Relaxed surfaces of CsYCdSe3 (Cmcm)

Miller indices refer to the conventional cell with roughly a = 4.2 Å, b = 15.9 Å, c = 11.2 Å. A slab's termination, or an adsorbate's site, needn't be the most stable one. Unless it was free, the lattice is the bulk crystal's, which may come from another functional.

A (130) slab (8 Cd, 8 Cs, 24 Se and 8 Y atoms), relaxed in r2SCAN+rVV10:
48
Lattice="10.1555 0 0 0 11.0932 0 0 0 28.7583" pbc="T T F"
Cd 6.803 8.32 8.546
Cs 0.551 8.32 8.67
Se 7.616 5.99 8.945
Se 4.165 8.32 8.868
Se 7.616 10.65 8.945
Y 4.976 0.007 9.736
Se 5.521 2.773 9.733
Y 4.976 5.539 9.736
Cs 9.212 2.773 9.802
Se 2.116 0.411 9.887
Se 2.116 5.136 9.887
Cd 2.985 2.773 10.509
Cd 4.017 8.32 11.531
Cs 8.037 8.32 12.094
Se 1.442 8.32 12.168
Se 5.011 6.079 12.447
Se 5.011 10.561 12.447
Y 2.137 0.016 12.741
Y 2.137 5.531 12.741
Se 9.494 0.489 13.155
Se 2.884 2.773 13.243
Se 9.494 5.057 13.155
Cs 6.511 2.773 13.299
Cd 0.294 2.773 13.909
Cd 1.36 8.32 14.849
Cs 5.299 8.32 15.459
Se 8.925 8.32 15.515
Se 2.316 6.036 15.604
Se 2.316 10.604 15.604
Y 9.672 5.562 16.017
Y 9.672 11.078 16.017
Se 6.799 0.532 16.312
Se 6.799 5.014 16.312
Se 0.212 2.773 16.59
Cs 3.773 2.773 16.664
Cd 7.793 2.773 17.227
Cd 8.825 8.32 18.25
Se 9.693 5.957 18.872
Se 9.693 10.683 18.872
Y 6.833 5.554 19.023
Cs 2.597 8.32 18.957
Se 6.288 8.32 19.026
Y 6.833 11.086 19.023
Se 4.193 0.444 19.813
Se 4.193 5.103 19.813
Se 7.644 2.773 19.89
Cs 1.103 2.773 20.089
Cd 5.006 2.773 20.213

A (011) slab (6 Cd, 6 Cs, 18 Se and 6 Y atoms), relaxed in r2SCAN+rVV10:
36
Lattice="4.2479 0 0 0 19.3181 0 0 0 30.7831" pbc="T T F"
Cd 0 4.319 8.394
Se 2.124 5.641 8.94
Se 0 1.963 9.387
Se 2.124 11.153 10.153
Y 2.124 3.267 10.835
Cs 0 7.984 10.805
Y 0 13.008 11.017
Cs 0 17.696 11.056
Se 2.124 14.812 11.224
Se 0 4.578 12.351
Se 2.124 0.901 12.582
Cd 2.124 10.803 12.703
Cd 0 2.246 13.48
Se 0 12.134 13.706
Se 2.124 8.494 13.88
Se 0 17.571 14.718
Cs 2.124 14.545 15.278
Y 2.124 0.104 15.392
Y 0 9.763 15.392
Cs 2.124 4.981 15.505
Se 0 1.955 16.065
Se 2.124 11.032 16.903
Se 0 7.391 17.078
Cd 0 17.28 17.303
Cd 2.124 8.723 18.08
Se 2.124 18.625 18.201
Se 0 14.948 18.432
Se 2.124 4.714 19.559
Cs 0 1.83 19.727
Y 0 6.518 19.766
Y 2.124 16.259 19.948
Cs 0 11.542 19.978
Se 2.124 8.373 20.63
Se 0 17.563 21.396
Se 2.124 13.885 21.843
Cd 0 15.207 22.389

A (110) slab (6 Cd, 6 Cs, 18 Se and 6 Y atoms), relaxed in r2SCAN+rVV10:
36
Lattice="8.188 0 0 0 11.0932 0 0 0 28.335" pbc="T T F"
Cd 0.554 8.32 8.378
Se 1.226 5.919 8.485
Se 1.226 10.721 8.485
Cs 3.009 2.773 8.793
Se 6.372 8.32 9.8
Se 7.8 2.773 10.026
Y 7.359 5.571 10.282
Y 7.359 11.069 10.282
Cs 3.031 8.32 11.026
Se 4.779 0.457 11.566
Se 4.779 5.089 11.566
Cd 5.92 2.773 11.874
Cd 7.221 8.32 12.314
Se 0.295 6.073 12.772
Se 0.295 10.567 12.772
Cs 2.023 2.773 12.945
Se 5.105 8.32 13.941
Y 5.984 0 14.168
Y 5.984 5.547 14.168
Se 6.864 2.773 14.394
Cs 1.757 8.32 15.39
Se 3.485 0.526 15.563
Se 3.485 5.021 15.563
Cd 4.747 2.773 16.021
Cd 6.049 8.32 16.461
Se 7.189 6.004 16.769
Se 7.189 10.636 16.769
Cs 0.749 2.773 17.309
Y 4.61 0.024 18.053
Y 4.61 5.523 18.053
Se 4.169 8.32 18.309
Se 5.597 2.773 18.535
Cs 0.772 8.32 19.542
Se 2.555 0.372 19.85
Se 2.555 5.175 19.85
Cd 3.226 2.773 19.957
